Relaxed structures: Pnma PdGe(011) on Pm-3m LaPb3(111)

2 cells of PdGe(011) on 2 of LaPb3(111), with [01-1] along [10-1]; the film is strained by +4.5% and −3.6% in the plane and −0.9% along its normal. The learned potential PET-MAD placed the film on the substrate, for up to three pairs of terminations. DFT then relaxed up to 6 Å on each side of the interface, with the rest of the substrate held and the rest of the film rigid, and the same atoms of each slab alone.

The interface (32 Ge, 10 La, 30 Pb and 32 Pd atoms), relaxed in r2SCAN+rVV10:
104
Lattice="6.9593 0 0 0 12.0539 0 0 0 38.4" pbc="T T F"
Pb 1.751 1.024 6.943
Pb 5.195 1.016 6.947
Pb 3.472 4.003 6.946
Pb 1.715 7.043 6.947
Pb 5.231 7.051 6.943
Pb 6.951 10.03 6.946
La 6.945 4.022 7.228
La 3.465 10.049 7.228
Pb 3.475 0.081 9.813
Pb 1.798 2.978 9.816
Pb 5.147 2.982 9.819
Pb 6.955 6.107 9.813
Pb 1.667 9.009 9.819
Pb 5.278 9.005 9.816
La 6.949 0.003 9.97
La 3.469 6.03 9.97
Pb 0 2.009 12.686
La 3.48 2.009 12.686
Pb 1.74 5.022 12.686
Pb 5.22 5.022 12.686
La 0 8.036 12.686
Pb 3.48 8.036 12.686
Pb 1.74 11.049 12.686
Pb 5.22 11.049 12.686
Pb 5.237 0.932 15.409
Pb 5.169 6.95 15.433
Pb 1.717 0.968 15.532
La 0.014 4.029 15.495
La 3.439 10.031 15.483
Pb 6.95 10 15.513
Pb 3.461 3.995 15.576
Pb 1.784 6.983 15.554
Pb 5.15 2.95 18.234
Pb 5.221 8.994 18.237
La 6.763 -0.001 18.309
Pb 3.364 0.185 18.527
Pb 1.698 2.949 18.545
La 3.625 6.042 18.498
Pb 0.049 6.216 18.481
Pb 1.727 8.978 18.549
Ge 1.627 11.105 20.637
Ge 5.119 4.224 20.691
Ge 1.594 5.087 20.663
Ge 5.156 10.265 20.681
Pd 3.006 9.137 21.418
Pd 2.978 3.138 21.484
Pd 6.45 6.14 21.52
Pd 6.505 0.123 21.552
Pd 3.714 0.025 21.666
Pd 0.214 3.175 21.688
Pd 3.663 6.085 21.726
Pd 0.234 9.229 21.787
Ge 1.649 1.232 22.441
Ge 5.081 1.998 22.391
Ge 1.604 7.271 22.44
Ge 5.085 8.036 22.409
Ge 3.505 4.258 23.637
Ge 0.027 4.92 23.627
Ge 3.502 10.289 23.604
Ge 0.045 10.944 23.678
Pd 4.944 0.129 24.378
Pd 1.454 3.036 24.413
Pd 4.939 6.162 24.393
Pd 1.466 9.058 24.439
Pd 2.068 0.074 24.724
Pd 5.531 3.096 24.705
Pd 2.062 6.094 24.698
Pd 5.532 9.124 24.728
Ge 0.009 1.234 25.571
Ge 3.497 1.936 25.567
Ge 0.009 7.248 25.569
Ge 3.497 7.951 25.573
Ge 1.852 4.222 26.616
Ge 5.327 4.985 26.614
Ge 1.852 10.249 26.616
Ge 5.327 11.012 26.614
Pd 3.268 0.077 27.464
Pd 6.747 3.104 27.461
Pd 3.268 6.104 27.464
Pd 6.747 9.131 27.461
Pd 0.41 0.018 27.761
Pd 3.891 3.152 27.757
Pd 0.41 6.045 27.761
Pd 3.891 9.179 27.757
Ge 5.303 1.234 28.541
Ge 1.818 1.944 28.539
Ge 5.303 7.261 28.541
Ge 1.818 7.971 28.539
Ge 0.301 4.24 29.756
Ge 3.779 4.958 29.751
Ge 0.301 10.267 29.756
Ge 3.779 10.985 29.751
Pd 1.717 0.195 30.368
Pd 5.196 2.982 30.37
Pd 1.717 6.222 30.368
Pd 5.196 9.009 30.37
Pd 5.879 0.118 30.642
Pd 2.401 3.052 30.646
Pd 5.879 6.145 30.642
Pd 2.401 9.079 30.646
Ge 3.779 1.13 31.499
Ge 0.296 2.039 31.5
Ge 3.779 7.157 31.499
Ge 0.296 8.066 31.5

The strained slab of Pnma PdGe(011) alone (32 Ge and 32 Pd atoms), relaxed in r2SCAN+rVV10:
64
Lattice="6.9593 0 0 0 12.0539 0 0 0 24" pbc="T T F"
Ge 5.039 4.172 6.522
Ge 1.559 5.01 6.522
Ge 5.039 10.199 6.522
Ge 1.559 11.037 6.522
Pd 6.42 0.02 7.458
Pd 2.94 3.136 7.458
Pd 6.42 6.047 7.458
Pd 2.94 9.162 7.458
Pd 0.16 3.19 7.683
Pd 3.639 5.992 7.683
Pd 0.16 9.217 7.683
Pd 3.639 12.018 7.683
Ge 1.565 1.21 8.273
Ge 5.044 1.945 8.273
Ge 1.565 7.237 8.273
Ge 5.044 7.972 8.273
Ge 3.52 4.253 9.564
Ge 0.041 4.928 9.564
Ge 3.52 10.28 9.564
Ge 0.041 10.955 9.564
Pd 4.946 0.121 10.322
Pd 1.466 3.033 10.325
Pd 4.946 6.148 10.322
Pd 1.466 9.06 10.325
Pd 2.067 0.068 10.589
Pd 5.547 3.086 10.589
Pd 2.067 6.095 10.589
Pd 5.547 9.113 10.589
Ge 0.022 1.222 11.465
Ge 3.502 1.931 11.462
Ge 0.022 7.249 11.465
Ge 3.502 7.958 11.462
Ge 1.864 4.21 12.522
Ge 5.339 4.974 12.52
Ge 1.864 10.237 12.522
Ge 5.339 11.001 12.52
Pd 3.28 0.065 13.37
Pd 6.759 3.092 13.367
Pd 3.28 6.092 13.37
Pd 6.759 9.119 13.367
Pd 0.422 0.007 13.667
Pd 3.904 3.141 13.663
Pd 0.422 6.034 13.667
Pd 3.904 9.168 13.663
Ge 5.315 1.222 14.447
Ge 1.831 1.933 14.445
Ge 5.315 7.249 14.447
Ge 1.831 7.96 14.445
Ge 0.314 4.229 15.661
Ge 3.791 4.947 15.657
Ge 0.314 10.255 15.661
Ge 3.791 10.973 15.657
Pd 1.73 0.183 16.273
Pd 5.208 2.97 16.276
Pd 1.73 6.211 16.273
Pd 5.208 8.997 16.276
Pd 5.891 0.106 16.548
Pd 5.891 6.133 16.548
Pd 2.413 3.04 16.551
Pd 2.413 9.067 16.551
Ge 3.791 1.118 17.405
Ge 0.309 2.027 17.405
Ge 3.791 7.145 17.405
Ge 0.309 8.054 17.405
